Relaxed structures from a DFT study of AlEt3 adsorbed on bare β-Ga2O3(010)

They can include metastable forms and reference structures, such as a clean host or a free molecule. Learned potentials proposed many of the starting structures, and made any amorphous part.

A slab (AlC6Ga48H15O72), relaxed in r2SCAN+rVV10 with the first 40 atoms held:
142
Lattice="11.595 0 0 -2.9132 11.8541 0 0 0 29" pbc="T T F"
O 1.456 0.069 5.014
O 7.253 0.069 5.014
O 1.499 3.641 5.036
O 7.296 3.641 5.036
O 4.134 3.983 5
O 9.931 3.983 5
O -1.263 7.878 5.001
O 4.535 7.878 5.001
O 1.372 8.219 5.035
O 7.17 8.219 5.035
O 1.415 11.791 5.014
O 7.213 11.791 5.014
Ga 1.415 1.8 5.404
Ga 7.213 1.8 5.404
Ga -0.049 4.481 5.366
Ga 5.748 4.481 5.366
Ga 2.92 7.38 5.366
Ga 8.718 7.38 5.366
Ga 1.456 10.06 5.404
Ga 7.253 10.06 5.404
Ga 4.34 0.983 6.488
Ga 10.137 0.983 6.488
Ga 3.006 4.064 6.47
Ga 8.803 4.064 6.47
Ga -0.135 7.796 6.471
Ga 5.663 7.796 6.471
Ga -1.469 10.877 6.488
Ga 4.329 10.877 6.488
O 0.099 5.854 6.574
O 5.896 5.854 6.574
O 2.772 6.006 6.574
O 8.57 6.006 6.574
O 0.068 2.008 6.723
O 5.866 2.008 6.723
O 2.818 2.07 6.684
O 8.616 2.07 6.684
O 0.053 9.79 6.684
O 5.85 9.79 6.684
O 2.803 9.852 6.723
O 8.6 9.852 6.723
O 9.987 4.058 8.049
O -1.314 7.784 8.044
O 4.289 0.019 8.096
O 7.291 0.007 8.084
O 10.094 0.014 8.101
O 1.571 3.872 8.127
O 7.356 3.875 8.128
O 4.203 4.075 8.051
O 4.478 7.778 8.056
O 1.312 7.984 8.115
O 7.109 7.979 8.13
O -1.424 11.836 8.127
Ga 1.324 1.887 8.232
Ga 7.121 1.907 8.243
Ga 0.01 4.905 8.183
Ga 5.818 4.939 8.2
Ga 2.856 6.938 8.196
Ga 8.663 6.942 8.192
Ga 1.542 9.963 8.244
Ga 7.344 9.959 8.255
Ga 3.024 4.037 9.526
Ga 8.807 4.01 9.538
Ga -0.127 7.833 9.527
Ga 5.655 7.856 9.545
Ga 4.316 1.016 9.618
Ga 10.111 1.011 9.626
O 5.889 9.79 9.636
Ga 4.353 10.848 9.59
O 0.123 1.892 9.732
O 5.938 1.858 9.738
O 8.562 2.049 9.676
O 2.762 2.076 9.669
O 0.061 5.925 9.677
O 2.844 5.933 9.717
O 5.827 5.945 9.721
O 8.605 5.908 9.687
O 0.113 9.807 9.66
O 2.729 10.006 9.735
O 8.547 9.988 9.736
Ga -1.431 10.849 9.691
O -1.401 7.872 10.998
O 7.291 3.849 11.115
O 4.245 3.932 11.065
O 10.066 3.956 11.057
O 1.363 7.982 11.087
O 4.417 7.962 11.103
O 7.206 8.008 11.148
O 10.065 0.024 11.22
O 4.22 0.073 11.223
Ga 1.332 1.894 11.237
O 1.452 3.857 11.168
O 4.465 11.768 11.228
O 1.541 0.005 11.26
Ga 7.08 1.861 11.33
Ga 5.782 4.944 11.311
Ga -0.031 5.014 11.299
Ga 2.882 6.923 11.321
Ga 8.691 6.864 11.295
Ga 1.517 9.973 11.316
Ga 7.544 9.946 11.378
Ga -0.099 7.799 12.345
Ga 2.909 4.134 12.372
Ga 8.722 4.112 12.361
Ga 5.792 7.719 12.398
Ga 4.327 10.315 12.358
Ga 4.342 1.356 12.518
Ga 10.054 1.193 12.596
O 0.032 9.61 12.636
O 2.777 2.276 12.733
O 8.636 2.286 12.734
O 5.949 1.958 12.797
O 8.656 5.835 12.784
O 2.865 5.858 12.789
O 5.787 5.989 12.786
O -0.022 6.065 12.77
O 5.882 9.542 12.816
O 2.695 9.909 12.772
O 8.623 10.019 12.842
Ga -1.377 10.827 12.849
O 0.144 1.831 12.854
H 1.388 11.355 13.868
H 7.28 11.381 13.854
H 8.925 0.765 14.453
Al 0.797 1.639 14.507
H 0.92 4.81 14.55
C 3.747 0.02 14.668
C 9.774 0.114 14.711
H 3.908 1.107 14.69
C -0.659 11.537 14.651
H -0.784 10.511 15.025
H 2.781 3.197 15.231
H 6.378 11.138 15.238
H 1.78 0.203 15.496
C 10.854 0.855 15.512
C 1.745 3.011 15.534
C 0.956 4.334 15.534
H 1.336 11.522 15.574
H -0.083 4.183 15.844
H 10.381 1.646 16.105
H 1.389 5.069 16.218
H 11.268 0.164 16.255
H 1.815 2.638 16.566

A slab (AlC6Ga48H15O72), relaxed in r2SCAN+rVV10 with the first 40 atoms held:
142
Lattice="11.595 0 0 -2.9132 11.8541 0 0 0 29" pbc="T T F"
O 1.456 0.069 5.014
O 7.253 0.069 5.014
O 1.499 3.641 5.036
O 7.296 3.641 5.036
O 4.134 3.983 5
O 9.931 3.983 5
O -1.263 7.878 5.001
O 4.535 7.878 5.001
O 1.372 8.219 5.035
O 7.17 8.219 5.035
O 1.415 11.791 5.014
O 7.213 11.791 5.014
Ga 1.415 1.8 5.404
Ga 7.213 1.8 5.404
Ga -0.049 4.481 5.366
Ga 5.748 4.481 5.366
Ga 2.92 7.38 5.366
Ga 8.718 7.38 5.366
Ga 1.456 10.06 5.404
Ga 7.253 10.06 5.404
Ga 4.34 0.983 6.488
Ga 10.137 0.983 6.488
Ga 3.006 4.064 6.47
Ga 8.803 4.064 6.47
Ga -0.135 7.796 6.471
Ga 5.663 7.796 6.471
Ga -1.469 10.877 6.488
Ga 4.329 10.877 6.488
O 0.099 5.854 6.574
O 5.896 5.854 6.574
O 2.772 6.006 6.574
O 8.57 6.006 6.574
O 0.068 2.008 6.723
O 5.866 2.008 6.723
O 2.818 2.07 6.684
O 8.616 2.07 6.684
O 0.053 9.79 6.684
O 5.85 9.79 6.684
O 2.803 9.852 6.723
O 8.6 9.852 6.723
O -1.319 7.766 8.044
O 4.287 0.027 8.097
O 7.278 0.023 8.076
O 10.097 0.024 8.094
O 1.579 3.866 8.149
O 7.343 3.879 8.14
O 4.178 4.073 8.112
O 9.979 4.054 8.053
O 4.501 7.779 8.053
O 1.304 7.971 8.081
O 7.13 7.974 8.134
O -1.427 11.845 8.129
Ga 1.335 1.896 8.219
Ga 0.016 4.885 8.171
Ga 5.793 4.94 8.217
Ga 8.668 6.912 8.204
Ga 2.869 6.953 8.168
Ga 1.52 9.962 8.23
Ga 7.109 1.916 8.251
Ga 7.349 9.968 8.258
Ga 8.799 3.995 9.54
Ga -0.124 7.812 9.515
Ga 5.712 7.875 9.535
Ga 4.32 1.002 9.631
Ga 10.123 1.019 9.607
Ga 3.009 4.067 9.637
O 0.091 9.806 9.614
O 5.903 9.838 9.601
Ga 4.344 10.841 9.566
O 0.137 1.923 9.723
O 5.911 1.893 9.749
O 2.778 2.077 9.714
O 8.56 2.059 9.678
O 0.032 5.873 9.682
O 8.596 5.881 9.712
O 2.857 5.971 9.694
O 2.726 9.988 9.701
Ga -1.445 10.843 9.698
O 5.8 5.934 9.751
O 8.514 10.029 9.755
O -1.379 7.819 10.991
O 1.316 7.986 10.958
O 4.485 8.085 11.031
O 10.028 3.857 11.122
O 7.196 8.028 11.11
O 4.22 0.023 11.206
Ga 1.415 1.847 11.18
O 7.215 3.833 11.182
O 1.538 3.893 11.221
Ga 2.925 7.115 11.176
O 4.458 11.797 11.193
O 10.103 0.157 11.28
O 4.128 4.007 11.292
Ga -0.047 4.936 11.282
Ga 8.673 6.901 11.297
Ga 1.49 9.943 11.277
O -1.405 11.812 11.279
Ga 6.993 1.858 11.365
Ga 5.713 4.966 11.364
Ga 7.539 10.009 11.427
Ga -0.055 7.715 12.318
Ga 4.346 10.345 12.323
Ga 10.119 1.588 12.386
Ga 8.63 4.156 12.404
Ga 5.794 7.769 12.382
Ga 4.31 1.153 12.633
Ga 2.79 4.498 12.576
O 0.072 9.518 12.587
O 0.184 2.148 12.734
O 2.935 6.276 12.723
O 2.728 9.847 12.689
O 5.881 1.873 12.843
O 8.691 5.877 12.791
O 0.051 5.978 12.761
O 5.824 6.048 12.812
O 5.917 9.602 12.781
O 8.67 9.9 12.817
O 2.675 1.901 12.855
O 8.585 2.345 12.877
Ga -1.346 10.737 12.901
H 1.456 11.022 13.913
Al 1.399 2.39 14.005
C 2.464 4.221 14.608
H 2.732 5.282 14.607
H 4.032 0.784 14.719
C -0.606 11.269 14.67
C 0.897 11.557 14.698
H 10.036 1.488 14.912
H 11.138 0.097 14.984
H 4.467 3.431 14.957
H 1.482 4.305 15.096
H -0.778 10.312 15.175
H 1.761 0.14 15.266
C 10.848 1.025 15.488
C 3.497 3.46 15.458
H 1.39 11.221 15.618
C 0.422 2.006 15.676
H 3.216 2.424 15.679
H 0.014 2.965 16.023
H 10.391 0.737 16.439
H 3.628 3.943 16.427
H 1.064 1.669 16.495

A slab (AlC6Ga48H15O72), relaxed in r2SCAN+rVV10 with the first 40 atoms held:
142
Lattice="11.595 0 0 -2.9132 11.8541 0 0 0 29" pbc="T T F"
O 1.456 0.069 5.014
O 7.253 0.069 5.014
O 1.499 3.641 5.036
O 7.296 3.641 5.036
O 4.134 3.983 5
O 9.931 3.983 5
O -1.263 7.878 5.001
O 4.535 7.878 5.001
O 1.372 8.219 5.035
O 7.17 8.219 5.035
O 1.415 11.791 5.014
O 7.213 11.791 5.014
Ga 1.415 1.8 5.404
Ga 7.213 1.8 5.404
Ga -0.049 4.481 5.366
Ga 5.748 4.481 5.366
Ga 2.92 7.38 5.366
Ga 8.718 7.38 5.366
Ga 1.456 10.06 5.404
Ga 7.253 10.06 5.404
Ga 4.34 0.983 6.488
Ga 10.137 0.983 6.488
Ga 3.006 4.064 6.47
Ga 8.803 4.064 6.47
Ga -0.135 7.796 6.471
Ga 5.663 7.796 6.471
Ga -1.469 10.877 6.488
Ga 4.329 10.877 6.488
O 0.099 5.854 6.574
O 5.896 5.854 6.574
O 2.772 6.006 6.574
O 8.57 6.006 6.574
O 0.068 2.008 6.723
O 5.866 2.008 6.723
O 2.818 2.07 6.684
O 8.616 2.07 6.684
O 0.053 9.79 6.684
O 5.85 9.79 6.684
O 2.803 9.852 6.723
O 8.6 9.852 6.723
O 9.987 4.077 8.042
O -1.289 7.785 8.047
O 4.275 0.027 8.096
O 7.284 0.001 8.094
O 10.089 0.018 8.114
O 1.575 3.879 8.129
O 7.366 3.876 8.119
O 4.2 4.065 8.075
O 4.49 7.755 8.069
O 1.355 7.991 8.136
O 7.11 7.969 8.12
O -1.426 11.848 8.106
Ga 1.329 1.891 8.184
Ga 0.008 4.912 8.185
Ga 5.825 4.927 8.201
Ga 2.875 6.905 8.215
Ga 8.679 6.955 8.185
Ga 7.119 1.905 8.253
Ga 1.556 9.97 8.259
Ga 7.335 9.964 8.254
Ga 3.013 4.01 9.543
Ga 8.819 4.034 9.54
Ga 5.692 7.832 9.547
Ga -0.09 7.859 9.527
Ga 4.341 1.007 9.621
O 0.053 1.946 9.614
O 0.123 9.824 9.642
O 5.9 9.784 9.624
Ga -1.434 10.82 9.635
Ga 4.38 10.849 9.619
Ga 10.079 0.97 9.683
O 2.749 2.079 9.677
O 8.567 2.052 9.672
O 0.146 5.95 9.665
O 5.807 5.892 9.746
O 8.627 5.936 9.681
O 8.552 9.964 9.718
O 5.951 1.878 9.759
O 2.894 5.897 9.76
O 2.708 10.114 9.778
O 10.14 4.018 11
O -1.346 7.868 11.004
Ga 1.165 1.89 11.07
O 7.384 3.88 11.092
O 4.457 7.957 11.07
O 7.228 7.99 11.125
O 1.415 8.055 11.088
O 1.571 0.036 11.166
O 1.512 3.837 11.213
O 4.289 3.759 11.232
O 4.537 11.789 11.232
O 10.162 0.036 11.28
O 4.224 0.249 11.32
Ga 7.271 1.875 11.341
Ga 5.845 4.897 11.341
Ga 0.019 5.062 11.291
Ga 8.729 6.872 11.303
Ga 2.911 6.987 11.313
Ga 7.551 9.958 11.389
Ga 1.603 10.08 11.396
Ga 4.483 1.788 12.317
Ga -0.038 7.85 12.336
Ga 8.842 4.094 12.361
Ga 2.903 4.244 12.445
Ga 5.81 7.718 12.374
Ga 4.428 10.459 12.499
O 8.801 2.28 12.626
O 0.106 9.679 12.636
Ga -1.345 10.846 12.728
O 0.296 1.818 12.763
O 6.127 2.038 12.808
O 8.736 5.823 12.779
O 2.922 5.959 12.805
O 5.81 5.984 12.78
O 0.085 6.109 12.763
O 5.948 9.537 12.784
O 8.739 9.914 12.77
O 2.793 9.953 12.811
Ga 10.144 1.014 12.895
O 2.956 2.478 13.184
Al 1.51 1.79 14.042
H 7.619 0.029 14.056
H 1.282 11.314 14.296
H -0.059 4.45 14.539
H 7.209 10.914 14.479
C 9.779 0.089 14.584
C -0.846 11.651 14.635
H -1.122 10.602 14.818
C 8.292 0.161 14.929
C 0.637 11.81 15.027
H 3.86 1.002 15.107
H 10.49 3.129 15.07
H 7.995 1.154 15.271
C -0.231 3.73 15.345
H 1.401 0.215 15.412
H 10.354 0.553 15.393
C 1.002 2.843 15.609
H 5.081 11.275 15.676
H 1.843 3.479 15.915
H 0.838 11.352 15.997
H -0.513 4.31 16.228
H 0.811 2.202 16.479
